Relaxed structures: Cmcm Zr3AlN(001) on Im-3m W(110)

4 cells of Zr3AlN(001) on 11 of W(110), with [100] along [3-3-1]; the film is strained by +2.9% and −2.7% in the plane and −0.4% along its normal. The learned potential PET-MAD placed the film on the substrate, for up to three pairs of terminations. DFT then relaxed up to 6 Å on each side of the interface, with the rest of the substrate held and the rest of the film rigid, and the same atoms of each slab alone.

The interface (12 Al, 12 N, 66 W and 36 Zr atoms), relaxed in r2SCAN+rVV10:
126
Lattice="-6.3832 2.5792 0 -4.5594 -10.3168 0 0 0 38.4" pbc="T T F"
W -6.382 -9.024 6.755
W -10.03 -6.445 6.755
W -7.294 -6.445 6.755
W -4.559 -6.445 6.755
W -8.206 -3.866 6.755
W -5.47 -3.866 6.755
W -2.735 -3.866 6.755
W -6.382 -1.287 6.755
W -3.647 -1.287 6.755
W -0.911 -1.287 6.755
W -4.559 1.292 6.755
W -4.558 -10.315 8.906
W -8.206 -7.736 8.906
W -5.47 -7.736 8.906
W -9.118 -5.157 8.906
W -6.382 -5.157 8.906
W -3.646 -5.157 8.906
W -7.294 -2.578 8.906
W -4.558 -2.578 8.906
W -1.823 -2.578 8.906
W -5.47 0.001 8.906
W -2.734 0.001 8.906
W -6.383 -9.027 11.134
W -10.031 -6.448 11.134
W -7.295 -6.448 11.134
W -4.559 -6.448 11.134
W -8.207 -3.869 11.134
W -5.471 -3.869 11.134
W -2.736 -3.869 11.134
W -6.383 -1.29 11.134
W -3.647 -1.29 11.134
W -0.912 -1.29 11.134
W -4.559 1.29 11.134
W -8.213 -7.737 13.379
W -5.471 -7.736 13.373
W -9.121 -5.158 13.378
W -6.386 -5.163 13.382
W -3.645 -5.162 13.375
W -7.295 -2.582 13.375
W -4.564 -2.582 13.367
W -1.819 -2.58 13.373
W -5.469 0 13.377
W -2.733 -0.003 13.373
W 0 0 13.378
W -6.39 -9.021 15.584
W -10.026 -6.441 15.616
W -7.304 -6.44 15.627
W -4.559 -6.45 15.62
W -8.2 -3.879 15.627
W -5.479 -3.878 15.602
W -2.741 -3.866 15.585
W -6.375 -1.289 15.62
W -3.653 -1.29 15.606
W -0.895 -1.303 15.611
W -4.567 1.283 15.606
W -2.737 0.003 17.745
W -5.49 -7.765 17.786
W -3.671 -5.194 17.788
W -7.365 -2.614 17.8
W -4.551 -2.564 17.827
W -1.845 -2.629 17.799
W -0.042 -0.037 17.785
W -8.231 -7.685 17.859
W -9.107 -5.152 17.901
W -6.342 -5.092 17.894
W -5.431 -0.01 17.934
Al -4.571 -6.662 19.96
Al -3.602 -1.103 19.99
Al -7.101 0.824 19.955
Al -7.509 -5.905 20.073
Zr -6.877 -8.738 20.152
Zr -3.089 -3.847 20.191
Zr -6.229 -2.054 20.246
Zr -10.125 -6.863 20.255
Zr -8.683 -3.723 21.854
Zr -5.531 -4.94 22.038
Zr -4.851 0.808 21.965
Zr -1.613 -0.451 22.21
N -3.356 -4.321 22.42
N -6.552 -3.002 22.365
N -7.231 -8.836 22.475
N -10.383 -7.524 22.465
Zr -4.362 -2.327 22.749
Zr -5.062 -8.114 22.764
Zr -8.218 -6.882 22.762
Zr -7.609 -1.05 22.78
Al -6.092 -6.2 24.642
Al -9.255 -4.919 24.606
Zr -3.578 -4.782 24.626
Zr -6.755 -3.469 24.627
Al -5.408 -0.42 24.618
Al -2.233 -1.716 24.679
Zr -2.911 1.019 24.669
Zr -6.063 2.308 24.661
Zr -5.054 -8.139 26.486
Zr -8.246 -6.849 26.486
Zr -4.37 -2.336 26.486
Zr -7.562 -1.046 26.486
N -7.216 -8.808 26.879
N -10.408 -7.518 26.879
N -3.341 -4.294 26.879
N -6.532 -3.004 26.879
Zr -5.506 -4.965 27.284
Zr -8.697 -3.676 27.284
Zr -1.63 -0.452 27.284
Zr -4.822 0.838 27.284
Zr -6.976 -8.294 29.085
Zr -10.168 -7.005 29.085
Al -4.458 -6.857 29.146
Al -7.649 -5.567 29.146
Zr -3.101 -3.781 29.085
Zr -6.292 -2.491 29.085
Al -3.774 -1.053 29.146
Al -6.965 0.236 29.146
Zr -5.484 -4.901 30.939
Zr -8.676 -3.611 30.939
Zr -1.609 -0.387 30.939
Zr -4.8 0.903 30.939
N -7.179 -8.697 31.399
N -10.37 -7.408 31.399
N -3.303 -4.184 31.399
N -6.495 -2.894 31.399
Zr -5.051 -8.111 31.649
Zr -8.243 -6.821 31.649
Zr -4.367 -2.308 31.649
Zr -7.559 -1.018 31.649

The strained slab of Cmcm Zr3AlN(001) alone (12 Al, 12 N and 36 Zr atoms), relaxed in r2SCAN+rVV10:
60
Lattice="-6.3832 2.5792 0 -4.5594 -10.3168 0 0 0 25.6" pbc="T T F"
Al -4.474 -6.881 6.978
Al -7.659 -5.595 6.979
Al -3.793 -1.077 6.978
Al -6.972 0.208 6.978
Zr -6.999 -8.4 7.225
Zr -10.189 -7.109 7.225
Zr -3.122 -3.884 7.225
Zr -6.315 -2.598 7.224
Zr -5.504 -4.996 8.938
Zr -8.697 -3.707 8.936
Zr -1.629 -0.484 8.935
Zr -4.821 0.808 8.939
N -7.203 -8.806 9.36
N -10.395 -7.516 9.36
N -3.327 -4.292 9.36
N -6.519 -3.003 9.36
Zr -5.051 -8.142 9.737
Zr -8.243 -6.852 9.737
Zr -4.367 -2.339 9.737
Zr -7.559 -1.049 9.737
Al -6.073 -6.207 11.579
Al -9.265 -4.918 11.579
Zr -3.558 -4.771 11.582
Zr -6.75 -3.482 11.581
Al -2.198 -1.694 11.579
Al -5.389 -0.404 11.579
Zr -2.874 1.032 11.581
Zr -6.066 2.322 11.582
Zr -5.042 -8.143 13.417
Zr -8.234 -6.854 13.417
Zr -4.358 -2.34 13.417
Zr -7.55 -1.051 13.417
N -7.204 -8.812 13.809
N -10.396 -7.523 13.809
N -3.329 -4.299 13.809
N -6.52 -3.009 13.809
Zr -5.494 -4.97 14.215
Zr -8.685 -3.681 14.215
Zr -1.618 -0.457 14.215
Zr -4.81 0.833 14.215
Zr -6.964 -8.299 16.016
Zr -10.156 -7.01 16.016
Zr -3.089 -3.785 16.016
Zr -6.28 -2.496 16.016
Al -4.446 -6.861 16.077
Al -7.637 -5.572 16.077
Al -3.762 -1.058 16.077
Al -6.953 0.231 16.077
Zr -5.472 -4.905 17.87
Zr -8.664 -3.616 17.87
Zr -1.597 -0.392 17.87
Zr -4.788 0.898 17.87
N -7.167 -8.702 18.329
N -10.358 -7.412 18.329
N -3.291 -4.189 18.329
N -6.483 -2.899 18.329
Zr -5.039 -8.116 18.579
Zr -8.231 -6.826 18.579
Zr -4.355 -2.312 18.579
Zr -7.547 -1.023 18.579

The interface (12 Al, 12 N, 66 W and 36 Zr atoms), relaxed in r2SCAN+rVV10:
126
Lattice="-6.3832 2.5792 0 -4.5594 -10.3168 0 0 0 38.4" pbc="T T F"
W -6.382 -9.024 6.626
W -10.03 -6.445 6.626
W -7.294 -6.445 6.626
W -4.559 -6.445 6.626
W -8.206 -3.866 6.626
W -5.47 -3.866 6.626
W -2.735 -3.866 6.626
W -6.382 -1.287 6.626
W -3.647 -1.287 6.626
W -0.911 -1.287 6.626
W -4.559 1.292 6.626
W -4.558 -10.315 8.777
W -8.206 -7.736 8.777
W -5.47 -7.736 8.777
W -9.118 -5.157 8.777
W -6.382 -5.157 8.777
W -3.646 -5.157 8.777
W -7.294 -2.578 8.777
W -4.558 -2.578 8.777
W -1.823 -2.578 8.777
W -5.47 0.001 8.777
W -2.734 0.001 8.777
W -6.383 -9.027 11.005
W -10.031 -6.448 11.005
W -7.295 -6.448 11.005
W -4.559 -6.448 11.005
W -8.207 -3.869 11.005
W -5.471 -3.869 11.005
W -2.736 -3.869 11.005
W -6.383 -1.29 11.005
W -3.647 -1.29 11.005
W -0.912 -1.29 11.005
W -4.559 1.29 11.005
W -8.209 -7.74 13.24
W -5.467 -7.739 13.245
W -6.382 -5.162 13.24
W -3.648 -5.158 13.243
W -7.301 -2.58 13.245
W -4.559 -2.582 13.241
W -1.821 -2.579 13.248
W -5.469 -0.008 13.245
W -2.738 0.001 13.239
W -0.003 -0.002 13.244
W -9.114 -5.163 13.251
W -6.384 -9.011 15.478
W -10.019 -6.452 15.503
W -7.292 -6.467 15.482
W -4.551 -6.462 15.476
W -8.215 -3.877 15.473
W -5.479 -3.856 15.464
W -2.732 -3.862 15.501
W -6.38 -1.296 15.488
W -3.641 -1.304 15.478
W -0.917 -1.295 15.467
W -4.563 1.287 15.464
W -6.414 -5.192 17.608
W -3.713 -5.212 17.628
W -2.79 -0.061 17.612
W -4.562 -10.306 17.66
W -8.152 -7.713 17.741
W -7.25 -2.525 17.708
W -5.486 0.022 17.652
W -5.464 -7.778 17.773
W -9.116 -5.138 17.753
W -4.548 -2.587 17.765
W -1.819 -2.595 17.773
Zr -5.788 -3.893 20.035
Zr -2.553 -5.129 20.117
Zr -1.878 0.695 20.062
Zr -5.083 1.907 20.118
Zr -7.057 -6.435 20.416
Zr -6.402 -0.677 20.44
Zr -3.171 -1.89 20.507
Zr -3.897 -7.724 20.556
N -8.098 -4.495 20.635
N -4.152 0.018 20.596
N -4.728 -5.769 20.672
N -0.927 -1.252 20.678
Al -6.005 -8.291 22.64
Al -9.115 -7.038 22.644
Al -2.053 -3.803 22.639
Al -5.308 -2.49 22.627
Zr -4.652 -5.301 22.743
Zr -7.807 -4.069 22.728
Zr -0.757 -0.798 22.737
Zr -3.953 0.447 22.733
Zr -3.817 -7.739 24.572
Zr -7.008 -6.443 24.591
Zr -3.13 -1.938 24.571
Zr -6.327 -0.637 24.589
N -4.852 -5.778 24.977
N -8.043 -4.488 24.977
N -0.976 -1.264 24.977
N -4.168 0.026 24.977
Zr -2.688 -5.105 25.369
Zr -5.88 -3.816 25.369
Zr -2.004 0.698 25.369
Zr -5.196 1.987 25.369
Al -4.409 -8.991 27.191
Al -7.6 -7.701 27.191
Zr -5.086 -6.273 27.209
Zr -8.278 -4.983 27.209
Al -3.725 -3.188 27.191
Al -6.917 -1.898 27.191
Zr -1.211 -1.759 27.209
Zr -4.402 -0.47 27.209
Zr -2.692 -5.098 29.038
Zr -5.883 -3.808 29.038
Zr -2.008 0.705 29.038
Zr -5.199 1.995 29.038
N -4.852 -5.766 29.407
N -8.044 -4.476 29.407
N -0.977 -1.252 29.407
N -4.169 0.037 29.407
Zr -3.834 -7.754 29.831
Zr -7.025 -6.465 29.831
Zr -3.15 -1.951 29.831
Zr -6.341 -0.661 29.831
Zr -4.632 -5.325 31.531
Zr -7.823 -4.035 31.531
Zr -0.756 -0.811 31.531
Zr -3.948 0.479 31.531
Al -5.977 -8.329 31.771
Al -9.169 -7.04 31.771
Al -2.101 -3.816 31.771
Al -5.293 -2.526 31.771

The strained slab of Cmcm Zr3AlN(001) alone (12 Al, 12 N and 36 Zr atoms), relaxed in r2SCAN+rVV10:
60
Lattice="-6.3832 2.5792 0 -4.5594 -10.3168 0 0 0 25.6" pbc="T T F"
Zr -2.673 -5.088 6.995
Zr -5.864 -3.799 6.995
Zr -1.989 0.715 6.995
Zr -5.181 2.004 6.995
N -4.803 -5.692 7.243
N -7.995 -4.402 7.243
N -0.928 -1.178 7.243
N -4.12 0.112 7.243
Zr -3.773 -7.702 7.714
Zr -6.964 -6.412 7.714
Zr -3.089 -1.899 7.714
Zr -6.28 -0.609 7.714
Al -5.95 -8.366 9.514
Al -9.142 -7.077 9.514
Al -2.075 -3.853 9.514
Al -5.266 -2.563 9.514
Zr -4.599 -5.306 9.557
Zr -7.79 -4.017 9.557
Zr -0.723 -0.793 9.557
Zr -3.915 0.497 9.557
Zr -3.801 -7.761 11.394
Zr -6.992 -6.472 11.394
Zr -3.117 -1.958 11.394
Zr -6.308 -0.668 11.394
N -4.832 -5.801 11.789
N -8.024 -4.511 11.789
N -0.957 -1.287 11.789
N -4.149 0.003 11.789
Zr -2.669 -5.128 12.181
Zr -5.861 -3.839 12.181
Zr -1.985 0.675 12.181
Zr -5.177 1.964 12.181
Al -4.39 -9.014 14.003
Al -7.581 -7.724 14.003
Zr -5.067 -6.296 14.021
Zr -8.259 -5.006 14.021
Al -3.706 -3.211 14.003
Al -6.897 -1.921 14.003
Zr -1.192 -1.782 14.021
Zr -4.383 -0.493 14.021
Zr -2.673 -5.121 15.85
Zr -5.864 -3.831 15.85
Zr -1.989 0.682 15.85
Zr -5.18 1.972 15.85
N -4.833 -5.789 16.219
N -8.025 -4.499 16.219
N -0.958 -1.275 16.219
N -4.149 0.014 16.219
Zr -3.815 -7.777 16.642
Zr -7.006 -6.488 16.642
Zr -3.131 -1.974 16.642
Zr -6.322 -0.684 16.642
Zr -4.613 -5.348 18.343
Zr -7.804 -4.058 18.343
Zr -0.737 -0.834 18.343
Zr -3.929 0.456 18.343
Al -5.958 -8.352 18.583
Al -9.149 -7.062 18.583
Al -2.082 -3.838 18.583
Al -5.274 -2.549 18.583
